Relaxed surfaces of Y5Ir2O12 (C2/m)

Miller indices refer to the conventional cell with roughly a = 12.3 Å, b = 5.8 Å, c = 7.4 Å, beta = 107.3°. A slab's termination, or an adsorbate's site, needn't be the most stable one. Unless it was free, the lattice is the bulk crystal's, which may come from another functional.

A (11-2) slab (16 Ir, 96 O and 40 Y atoms), relaxed in r2SCAN:
152
Lattice="11.969 0 0 -0.2946 13.663 0 0 0 26.7437" pbc="T T F"
O 0.989 6.216 7.642
O 0.842 13.047 7.642
O 1.774 3.572 7.844
O 1.626 10.403 7.844
O 3.831 0.051 7.867
O 3.684 6.883 7.867
Ir 2.673 5.256 7.962
Ir 2.526 12.088 7.962
O 9.475 3.423 8.189
O 4.362 4.263 8.179
O 9.328 10.254 8.189
O 4.215 11.094 8.179
O 7.707 0.234 8.251
O 7.559 7.065 8.251
Y 11.58 2.914 8.759
Y 9.105 5.557 8.826
Y 11.433 9.746 8.759
Y 8.958 12.388 8.826
Y 3.481 2.267 8.858
Y 7.602 2.375 8.88
Y 5.63 6.135 8.89
Y 3.333 9.099 8.858
Y 7.454 9.206 8.88
Y 5.482 12.967 8.89
O 10.798 0.688 9.058
O 10.651 7.52 9.058
Ir 0.421 6.574 9.418
Ir 0.274 13.406 9.418
O 5.509 1.544 9.539
O 5.362 8.376 9.539
O 1.425 1.501 9.552
O 7.233 4.586 9.571
O 11.327 4.934 9.579
O 1.278 8.332 9.552
O 7.086 11.418 9.571
O 11.18 11.766 9.579
O 2.109 5.605 9.755
O 1.962 12.436 9.755
O 8.575 1.897 10.752
O 8.428 8.729 10.752
Ir 10.257 0.967 11.023
O 11.286 2.663 10.997
O 3.324 2.832 11.047
O 9.194 6.037 11.02
Ir 10.11 7.799 11.023
O 11.139 9.495 10.997
O 3.177 9.663 11.047
O 9.047 12.868 11.02
O 5.05 5.931 11.058
O 4.902 12.762 11.058
O 0.007 0.023 11.383
O -0.14 6.854 11.383
Y 4.927 1.278 11.758
Y 7.178 5.283 11.778
Y 4.779 8.109 11.758
Y 7.031 12.115 11.778
Y 1.375 1.897 11.885
Y 10.976 4.74 11.939
Y 3.086 4.997 11.858
Y 1.228 8.728 11.885
Y 10.829 11.571 11.939
Y 2.938 11.829 11.858
O 6.335 3.161 12.216
O 6.188 9.992 12.216
O 2.972 0.352 12.557
O 6.989 0.553 12.632
Ir 8.059 2.196 12.615
O 1.118 4.069 12.616
O 2.824 7.183 12.557
O 6.842 7.384 12.632
Ir 7.912 9.028 12.615
O 0.97 10.9 12.616
O 8.945 3.939 12.675
O 8.798 10.771 12.675
O 9.736 1.241 12.94
O 9.588 8.072 12.941
O 4.101 4.428 13.803
O 3.954 11.26 13.803
O 0.75 1.6 14.128
O 4.892 1.73 14.069
Ir 5.777 3.473 14.128
O 6.847 5.116 14.112
O 0.603 8.432 14.128
O 4.745 8.561 14.069
Ir 5.63 10.304 14.128
O 6.7 11.948 14.112
O 10.865 5.317 14.187
O 10.718 12.149 14.187
O 7.502 2.508 14.527
O 7.355 9.34 14.527
Y 2.861 0.929 14.805
Y 2.713 7.761 14.805
Y 10.751 0.672 14.886
Y 0.493 3.772 14.859
Y 10.604 7.503 14.886
Y 0.345 10.604 14.859
Y 6.659 0.386 14.965
Y 8.91 4.391 14.986
Y 6.512 7.217 14.965
Y 8.763 11.223 14.986
O 1.861 5.646 15.361
O 1.714 12.478 15.361
O 10.513 2.837 15.697
O 2.551 3.006 15.746
Ir 3.579 4.702 15.721
O 4.495 6.464 15.723
O 8.64 6.57 15.686
O 10.365 9.669 15.697
O 2.404 9.837 15.746
Ir 3.432 11.533 15.721
O 4.348 13.295 15.723
O 8.492 13.401 15.686
O 5.261 3.772 15.992
O 5.114 10.604 15.992
O 11.727 0.064 16.989
O 11.58 6.896 16.989
O 2.51 0.735 17.165
O 6.604 1.083 17.173
O 8.328 4.125 17.204
O 0.443 4.168 17.192
O 2.363 7.566 17.165
O 6.456 7.914 17.173
O 0.296 11 17.192
O 8.18 10.956 17.204
Ir 1.3 5.926 17.326
Ir 1.152 12.758 17.326
O 3.039 4.981 17.686
O 2.891 11.812 17.686
Y 4.732 0.112 17.917
Y 6.235 3.294 17.864
Y 10.356 3.402 17.886
Y 8.06 6.365 17.854
Y 4.585 6.944 17.917
Y 6.088 10.126 17.864
Y 10.209 10.233 17.886
Y 7.913 13.197 17.854
Y 2.257 2.755 17.984
Y 2.109 9.586 17.984
O 6.13 5.435 18.493
O 5.983 12.267 18.493
O 9.475 1.406 18.564
O 4.362 2.246 18.554
O 9.328 8.238 18.564
O 4.214 9.078 18.554
Ir 11.163 0.413 18.781
Ir 11.016 7.244 18.781
O 0.094 2.097 18.9
O 10.005 5.618 18.877
O -0.053 8.929 18.9
O 9.858 12.449 18.877
O 0.731 6.285 19.102
O 0.584 13.116 19.102

A (001) slab (8 Ir, 48 O and 20 Y atoms), relaxed in r2SCAN:
76
Lattice="6.8323 0 0 -1.6443 10.7197 0 0 0 29.0354" pbc="T T F"
O 4.869 2.803 8.321
O 6.016 5.16 8.318
O 0.63 8.163 8.321
O 1.778 10.52 8.318
Ir 4.24 4.567 8.516
Ir 0.001 9.927 8.516
O 1.122 1.011 9.011
O 2.495 3.872 9.008
O 3.716 6.371 9.011
O 5.089 9.232 9.008
Y 0.252 3.188 9.091
Y 2.846 8.548 9.091
Y 3.706 1.511 9.944
Y -0.533 6.87 9.944
O 5.918 2.086 10.686
O 0.39 4.784 10.688
O 1.68 7.446 10.686
O 2.984 10.144 10.688
Y 0 0.002 10.931
Y 2.594 5.362 10.931
O 2.195 0.614 11.629
O 3.473 3.253 11.626
O 4.789 5.974 11.629
O -0.765 8.613 11.626
Y 5.612 3.897 12.02
Y 1.374 9.257 12.02
O 0.688 2.975 13.242
O 3.282 8.335 13.242
O 6.221 0.296 13.281
Y 2.8 1.952 13.274
O 1.983 5.656 13.281
Y 5.394 7.312 13.274
O 4.921 2.67 13.976
O -0.686 5.203 13.973
O 0.682 8.03 13.976
O 1.908 10.563 13.973
Ir 6.52 1.777 14.518
Ir 1.006 4.503 14.518
Ir 2.282 7.137 14.518
Ir 3.6 9.863 14.518
O 1.38 1.077 15.062
O 2.605 3.61 15.059
O 3.974 6.437 15.062
O 5.199 8.97 15.059
O 5.543 0.624 15.754
O 0.006 3.305 15.794
Y 4.726 4.328 15.762
O 1.305 5.984 15.754
O 2.6 8.665 15.794
Y 0.488 9.688 15.762
Y 1.914 2.383 17.015
Y 4.508 7.743 17.015
O 2.737 0.307 17.406
O 4.053 3.027 17.409
O 5.331 5.666 17.406
O -0.185 8.387 17.409
Y 4.932 0.919 18.104
Y 0.693 6.279 18.104
O 0.304 1.496 18.347
O 1.608 4.194 18.349
O 2.898 6.856 18.347
O 4.202 9.554 18.349
Y 3.821 4.77 19.091
Y -0.418 10.13 19.091
Y 0.442 3.092 19.945
Y 3.036 8.452 19.945
O 5.031 2.408 20.028
O -0.428 5.269 20.024
O 0.793 7.768 20.028
O 2.166 10.629 20.024
Ir 3.287 1.714 20.519
Ir -0.952 7.073 20.519
O 1.51 1.12 20.717
O 2.657 3.477 20.714
O 4.104 6.48 20.717
O 5.252 8.837 20.714

A (11-1) slab (8 Ir, 48 O and 20 Y atoms), relaxed in r2SCAN:
76
Lattice="6.8323 0 0 2.3383 8.178 0 0 0 32.0648" pbc="T T F"
O 6.189 1.575 7.593
O 3.472 2.598 7.801
Ir 5.292 3.032 8.04
Y 2.155 4.549 7.968
O 8.25 6.543 8.057
O 4.355 5.015 8.292
O 6.828 4.158 8.457
Y 6.084 6.605 8.696
O 4.507 8.132 8.775
Y 2.354 8.17 9.287
Y 3.013 1.581 9.993
O 4.901 3.144 9.984
O 2.247 3.849 10.023
O 6.992 8.121 10.112
Ir 3.969 4.834 10.338
O 5.725 5.688 10.689
O 2.985 6.448 10.728
O 0.847 1.577 10.765
Y 7.015 3.751 10.944
Y 6.38 7.345 12.169
O 3.321 1.371 12.297
O 3.673 4.593 12.311
O 7.77 5.373 12.377
Ir 2.674 6.227 12.646
O 6.406 3.009 13.008
O 8.485 7.95 12.955
Y 1.161 1.295 13.051
O 4.287 7.243 13.096
Y 4.215 2.922 13.783
O 2.034 2.802 14.547
Y 7.299 4.515 14.51
O 6.549 6.75 14.487
O 2.356 6.005 14.627
Ir 8.18 7.715 14.931
O 0.717 0.425 15.209
O 4.847 1.214 15.211
O 5.131 4.463 15.257
Y 4.45 6.668 15.408
Y 1.433 2.061 16.657
O 7.583 4.267 16.807
O 2.827 0.126 16.856
O 7.868 7.515 16.853
Ir 4.535 1.014 17.134
O 3.526 2.725 17.437
O 3.848 5.927 17.518
O 6.166 1.98 17.577
Y 5.416 4.214 17.554
Y 1.668 5.807 18.281
O 1.595 1.487 18.968
Y 4.721 7.434 19.014
O 4.23 0.78 19.11
O 6.308 5.721 19.056
Ir 3.208 2.502 19.419
O 4.944 3.357 19.688
O 2.21 4.137 19.754
O 2.562 7.359 19.767
Y 6.335 1.385 19.895
Y 5.699 4.979 21.121
O 2.897 2.282 21.337
O 5.036 7.153 21.299
O 6.99 3.042 21.375
Ir 1.913 3.895 21.727
O 5.723 0.609 21.953
O 3.635 4.88 22.041
O 7.814 5.586 22.08
Y 2.87 7.149 22.071
Y 3.529 0.56 22.777
O 1.376 0.598 23.289
Y 6.631 2.125 23.368
O 5.887 4.571 23.607
O 1.527 3.714 23.773
O 4.465 2.187 24.007
Ir 7.423 5.697 24.024
Y 3.728 4.18 24.097
O 2.41 6.132 24.264
O 6.525 7.154 24.472

A (11-2) slab (12 Ir, 72 O and 30 Y atoms), relaxed in RPBE:
114
Lattice="12.1493 0 0 -0.331 13.8371 0 0 0 23.7628" pbc="T T F"
O 1.035 6.301 7.623
O 0.87 13.219 7.623
O 1.818 3.607 7.811
O 1.652 10.525 7.811
O 3.937 0.05 7.856
O 3.772 6.969 7.856
Ir 2.713 5.323 7.958
Ir 2.548 12.242 7.958
O 7.797 0.235 8.249
O 9.584 3.464 8.184
O 4.42 4.312 8.173
O 7.632 7.153 8.249
O 9.419 10.382 8.184
O 4.255 11.231 8.173
Y 11.736 2.98 8.753
Y 9.182 5.616 8.831
Y 11.571 9.898 8.753
Y 9.017 12.535 8.831
Y 3.547 2.3 8.873
Y 7.725 2.385 8.92
Y 5.689 6.224 8.916
Y 3.381 9.219 8.873
Y 7.559 9.304 8.92
Y 5.523 13.143 8.916
O 10.965 0.723 9.055
O 10.799 7.641 9.055
Ir 0.417 6.683 9.401
Ir 0.251 13.602 9.401
O 11.465 5.023 9.542
O 11.299 11.941 9.542
O 1.461 1.544 9.558
O 5.586 1.563 9.601
O 7.314 4.636 9.605
O 1.296 8.463 9.558
O 5.421 8.482 9.601
O 7.148 11.554 9.605
O 2.112 5.696 9.76
O 1.947 12.615 9.76
O 8.663 1.946 10.839
O 8.497 8.864 10.839
Ir 10.395 1.003 11.027
O 11.463 2.723 10.992
O 9.3 6.12 11.022
Ir 10.23 7.921 11.027
O 11.297 9.641 10.992
O 9.135 13.038 11.022
O 3.381 2.882 11.117
O 5.103 5.994 11.131
O 3.215 9.8 11.117
O 4.937 12.912 11.131
O 0.002 0.049 11.365
O -0.164 6.968 11.365
Y 7.267 5.31 11.845
Y 7.101 12.229 11.845
Y 5.013 1.295 11.853
Y 1.394 1.931 11.91
Y 11.125 4.835 11.918
Y 3.121 5.072 11.881
Y 4.847 8.214 11.853
Y 1.229 8.85 11.91
Y 10.959 11.753 11.918
Y 2.955 11.991 11.881
O 6.405 3.177 12.397
O 6.24 10.096 12.397
O 3.027 0.345 12.646
O 1.139 4.151 12.632
O 2.861 7.263 12.646
O 0.974 11.069 12.632
Ir 8.161 2.223 12.736
O 9.091 4.025 12.741
Ir 7.996 9.142 12.736
O 8.926 10.944 12.741
O 7.094 0.504 12.77
O 6.928 7.422 12.77
O 9.894 1.281 12.923
O 9.729 8.199 12.923
O 4.13 4.448 14.003
O 3.964 11.367 14.003
O 0.821 1.663 14.161
O 4.946 1.682 14.205
O 6.927 5.122 14.221
O 11.077 5.509 14.158
O 0.656 8.582 14.161
O 4.78 8.6 14.205
O 6.761 12.041 14.221
O 10.912 12.428 14.158
Ir 5.825 3.461 14.361
Ir 5.659 10.38 14.361
O 7.592 2.503 14.708
O 7.427 9.422 14.708
Y 10.832 0.841 14.842
Y 0.553 3.921 14.847
Y 10.667 7.76 14.842
Y 0.387 10.839 14.847
Y 2.861 0.926 14.89
Y 9.209 4.529 14.932
Y 2.695 7.845 14.89
Y 9.043 11.447 14.932
Y 6.82 0.247 15.01
Y 6.655 7.165 15.01
O 10.759 2.991 15.514
O 10.594 9.91 15.514
O 1.822 5.833 15.59
O 8.807 6.681 15.579
O 1.656 12.751 15.59
O 8.642 13.6 15.579
Ir 3.528 4.822 15.805
Ir 3.363 11.74 15.805
O 2.47 3.176 15.907
O 2.305 10.095 15.907
O 4.424 6.538 15.952
O 4.259 13.457 15.952
O 5.207 3.844 16.14
O 5.041 10.763 16.14

A (11-2) slab with O added as an adsorbate (12 Ir, 73 O and 30 Y atoms, net moment 1.2 μB), relaxed in RPBE with the first 74 atoms held:
115
Lattice="12.1493 0 0 -0.331 13.8371 0 0 0 23.7628" pbc="T T F"
O 1.035 6.301 6.373
O 0.87 13.219 6.373
O 3.937 0.05 6.606
O 1.818 3.607 6.561
O 3.772 6.969 6.606
O 1.652 10.525 6.561
Ir 2.713 5.323 6.708
Ir 2.548 12.242 6.708
O 9.584 3.464 6.934
O 4.42 4.312 6.923
O 9.419 10.382 6.934
O 4.255 11.231 6.923
O 7.797 0.235 6.999
O 7.632 7.153 6.999
Y 11.736 2.98 7.503
Y 11.571 9.898 7.503
Y 3.547 2.3 7.623
Y 9.182 5.616 7.581
Y 3.381 9.219 7.623
Y 9.017 12.535 7.581
Y 7.725 2.385 7.67
Y 5.689 6.224 7.666
Y 7.559 9.304 7.67
Y 5.523 13.143 7.666
O 10.965 0.723 7.805
O 10.799 7.641 7.805
Ir 0.417 6.683 8.151
Ir 0.251 13.602 8.151
O 1.461 1.544 8.308
O 11.465 5.023 8.292
O 1.296 8.463 8.308
O 11.299 11.941 8.292
O 5.586 1.563 8.351
O 7.314 4.636 8.355
O 5.421 8.482 8.351
O 7.148 11.554 8.355
O 2.112 5.696 8.51
O 1.947 12.615 8.51
O 8.663 1.946 9.589
O 8.497 8.864 9.589
O 11.463 2.723 9.742
O 11.297 9.641 9.742
Ir 10.395 1.003 9.777
O 9.3 6.12 9.772
Ir 10.23 7.921 9.777
O 9.135 13.038 9.772
O 3.381 2.882 9.867
O 5.103 5.994 9.881
O 3.215 9.8 9.867
O 4.937 12.912 9.881
O 0.002 0.049 10.115
O -0.164 6.968 10.115
Y 5.013 1.295 10.603
Y 3.121 5.072 10.631
Y 7.267 5.31 10.595
Y 4.847 8.214 10.603
Y 2.955 11.991 10.631
Y 7.101 12.229 10.595
Y 1.394 1.931 10.66
Y 11.125 4.835 10.668
Y 1.229 8.85 10.66
Y 10.959 11.753 10.668
O 6.405 3.177 11.147
O 6.24 10.096 11.147
O 3.027 0.345 11.396
O 1.139 4.151 11.382
O 2.861 7.263 11.396
O 0.974 11.069 11.382
O 7.094 0.504 11.52
Ir 8.161 2.223 11.486
O 9.091 4.025 11.491
O 6.928 7.422 11.52
Ir 7.996 9.142 11.486
O 8.926 10.944 11.491
O 9.894 1.28 11.672
O 9.722 8.196 11.67
O 4.144 4.471 12.747
O 3.956 11.381 12.773
O 0.841 1.648 12.929
O 4.956 1.72 12.937
O 11.077 5.493 12.91
O 0.627 8.548 12.883
O 10.93 12.419 12.925
O 6.932 5.132 12.967
O 4.788 8.619 12.955
O 6.756 12.03 12.968
Ir 5.834 3.485 13.104
Ir 5.625 10.407 13.088
O 7.588 2.51 13.459
O 7.411 9.43 13.462
Y 10.826 0.827 13.593
Y 2.95 0.923 13.611
Y 0.555 3.902 13.601
Y 10.66 7.741 13.594
Y 0.416 10.748 13.574
Y 9.212 4.516 13.686
Y 2.698 7.878 13.664
Y 9.059 11.435 13.688
Y 6.794 0.233 13.776
Y 6.666 7.179 13.766
O 1.837 12.622 14.158
O 10.762 2.98 14.263
O 8.802 6.67 14.33
O 10.591 9.879 14.259
O 8.64 13.585 14.322
O 1.822 5.83 14.364
Ir 3.528 4.838 14.548
O 2.495 3.189 14.648
O 2.302 9.994 14.598
O 4.309 13.485 14.629
O 4.426 6.551 14.694
O 5.214 3.864 14.884
O 5.07 10.733 14.854
Ir 3.362 11.721 14.859
O 3.301 11.718 16.598

A (11-2) slab with Cl added as an adsorbate (1 Cl, 12 Ir, 72 O and 30 Y atoms, net moment 0.1 μB), relaxed in RPBE with the first 74 atoms held:
115
Lattice="12.1493 0 0 -0.331 13.8371 0 0 0 23.7628" pbc="T T F"
O 1.035 6.301 6.373
O 0.87 13.219 6.373
O 3.937 0.05 6.606
O 1.818 3.607 6.561
O 3.772 6.969 6.606
O 1.652 10.525 6.561
Ir 2.713 5.323 6.708
Ir 2.548 12.242 6.708
O 9.584 3.464 6.934
O 4.42 4.312 6.923
O 9.419 10.382 6.934
O 4.255 11.231 6.923
O 7.797 0.235 6.999
O 7.632 7.153 6.999
Y 11.736 2.98 7.503
Y 11.571 9.898 7.503
Y 3.547 2.3 7.623
Y 9.182 5.616 7.581
Y 3.381 9.219 7.623
Y 9.017 12.535 7.581
Y 7.725 2.385 7.67
Y 5.689 6.224 7.666
Y 7.559 9.304 7.67
Y 5.523 13.143 7.666
O 10.965 0.723 7.805
O 10.799 7.641 7.805
Ir 0.417 6.683 8.151
Ir 0.251 13.602 8.151
O 1.461 1.544 8.308
O 11.465 5.023 8.292
O 1.296 8.463 8.308
O 11.299 11.941 8.292
O 5.586 1.563 8.351
O 7.314 4.636 8.355
O 5.421 8.482 8.351
O 7.148 11.554 8.355
O 2.112 5.696 8.51
O 1.947 12.615 8.51
O 8.663 1.946 9.589
O 8.497 8.864 9.589
O 11.463 2.723 9.742
O 11.297 9.641 9.742
Ir 10.395 1.003 9.777
O 9.3 6.12 9.772
Ir 10.23 7.921 9.777
O 9.135 13.038 9.772
O 3.381 2.882 9.867
O 5.103 5.994 9.881
O 3.215 9.8 9.867
O 4.937 12.912 9.881
O 0.002 0.049 10.115
O -0.164 6.968 10.115
Y 5.013 1.295 10.603
Y 3.121 5.072 10.631
Y 7.267 5.31 10.595
Y 4.847 8.214 10.603
Y 2.955 11.991 10.631
Y 7.101 12.229 10.595
Y 1.394 1.931 10.66
Y 11.125 4.835 10.668
Y 1.229 8.85 10.66
Y 10.959 11.753 10.668
O 6.405 3.177 11.147
O 6.24 10.096 11.147
O 3.027 0.345 11.396
O 1.139 4.151 11.382
O 2.861 7.263 11.396
O 0.974 11.069 11.382
O 7.094 0.504 11.52
Ir 8.161 2.223 11.486
O 9.091 4.025 11.491
O 6.928 7.422 11.52
Ir 7.996 9.142 11.486
O 8.926 10.944 11.491
O 9.891 1.281 11.671
O 9.729 8.2 11.673
O 4.112 4.47 12.727
O 3.97 11.377 12.752
O 0.812 1.645 12.898
O 11.086 5.509 12.904
O 0.673 8.578 12.919
O 10.915 12.42 12.906
O 4.961 1.702 12.955
O 6.921 5.105 12.97
O 4.781 8.625 12.955
O 6.757 12.041 12.973
Ir 5.806 3.476 13.105
Ir 5.659 10.386 13.108
O 7.585 2.508 13.465
O 7.42 9.427 13.46
Y 2.859 0.933 13.639
Y 10.846 0.851 13.594
Y 0.596 3.92 13.586
Y 10.671 7.749 13.598
Y 2.706 7.764 13.619
Y 0.388 10.833 13.598
Y 9.228 4.517 13.687
Y 9.051 11.445 13.683
Y 6.84 0.254 13.77
Y 6.654 7.156 13.765
O 1.883 5.775 14.221
O 10.773 2.988 14.253
O 8.811 6.671 14.315
O 10.595 9.904 14.255
O 1.659 12.751 14.333
O 8.644 13.599 14.321
O 2.544 3.115 14.556
O 4.5 6.483 14.59
Ir 3.363 11.741 14.554
Ir 3.578 4.773 14.707
O 2.31 10.124 14.688
O 4.262 13.453 14.684
O 5.244 3.806 14.918
O 5.049 10.771 14.892
Cl 3.148 4.992 16.975

A (11-2) slab with Cl added as an adsorbate (1 Cl, 12 Ir, 72 O and 30 Y atoms, net moment 0.2 μB), relaxed in RPBE with the first 74 atoms held:
115
Lattice="12.1493 0 0 -0.331 13.8371 0 0 0 23.7628" pbc="T T F"
O 1.035 6.301 6.373
O 0.87 13.219 6.373
O 3.937 0.05 6.606
O 1.818 3.607 6.561
O 3.772 6.969 6.606
O 1.652 10.525 6.561
Ir 2.713 5.323 6.708
Ir 2.548 12.242 6.708
O 9.584 3.464 6.934
O 4.42 4.312 6.923
O 9.419 10.382 6.934
O 4.255 11.231 6.923
O 7.797 0.235 6.999
O 7.632 7.153 6.999
Y 11.736 2.98 7.503
Y 11.571 9.898 7.503
Y 3.547 2.3 7.623
Y 9.182 5.616 7.581
Y 3.381 9.219 7.623
Y 9.017 12.535 7.581
Y 7.725 2.385 7.67
Y 5.689 6.224 7.666
Y 7.559 9.304 7.67
Y 5.523 13.143 7.666
O 10.965 0.723 7.805
O 10.799 7.641 7.805
Ir 0.417 6.683 8.151
Ir 0.251 13.602 8.151
O 1.461 1.544 8.308
O 11.465 5.023 8.292
O 1.296 8.463 8.308
O 11.299 11.941 8.292
O 5.586 1.563 8.351
O 7.314 4.636 8.355
O 5.421 8.482 8.351
O 7.148 11.554 8.355
O 2.112 5.696 8.51
O 1.947 12.615 8.51
O 8.663 1.946 9.589
O 8.497 8.864 9.589
O 11.463 2.723 9.742
O 11.297 9.641 9.742
Ir 10.395 1.003 9.777
O 9.3 6.12 9.772
Ir 10.23 7.921 9.777
O 9.135 13.038 9.772
O 3.381 2.882 9.867
O 5.103 5.994 9.881
O 3.215 9.8 9.867
O 4.937 12.912 9.881
O 0.002 0.049 10.115
O -0.164 6.968 10.115
Y 5.013 1.295 10.603
Y 3.121 5.072 10.631
Y 7.267 5.31 10.595
Y 4.847 8.214 10.603
Y 2.955 11.991 10.631
Y 7.101 12.229 10.595
Y 1.394 1.931 10.66
Y 11.125 4.835 10.668
Y 1.229 8.85 10.66
Y 10.959 11.753 10.668
O 6.405 3.177 11.147
O 6.24 10.096 11.147
O 3.027 0.345 11.396
O 1.139 4.151 11.382
O 2.861 7.263 11.396
O 0.974 11.069 11.382
O 7.094 0.504 11.52
Ir 8.161 2.223 11.486
O 9.091 4.025 11.491
O 6.928 7.422 11.52
Ir 7.996 9.142 11.486
O 8.926 10.944 11.491
O 9.889 1.285 11.666
O 9.718 8.207 11.659
O 4.159 4.418 12.742
O 3.968 11.382 12.758
O 0.831 1.671 12.912
O 11.071 5.484 12.876
O 0.692 8.628 12.886
O 10.913 12.456 12.886
O 4.961 1.674 12.96
O 6.914 5.105 12.963
O 4.761 8.617 12.972
O 6.745 12.036 12.97
Ir 5.845 3.444 13.114
Ir 5.649 10.377 13.113
O 7.603 2.495 13.461
O 7.412 9.426 13.455
Y 2.855 0.929 13.642
Y 10.837 0.852 13.601
Y 0.543 3.945 13.604
Y 0.377 10.847 13.595
Y 9.229 4.544 13.689
Y 2.631 7.823 13.666
Y 9.049 11.458 13.677
Y 6.832 0.244 13.774
Y 6.672 7.158 13.773
Y 10.73 7.743 13.826
O 1.908 5.764 14.139
O 10.754 2.982 14.248
O 10.577 9.962 14.198
O 8.757 6.685 14.276
O 1.666 12.77 14.32
O 8.637 13.613 14.319
Ir 3.574 4.786 14.54
Ir 3.367 11.752 14.559
O 2.507 3.166 14.657
O 4.441 6.494 14.716
O 2.312 10.147 14.685
O 4.263 13.461 14.715
O 5.253 3.806 14.91
O 5.048 10.777 14.898
Cl 11.912 7.186 16.077
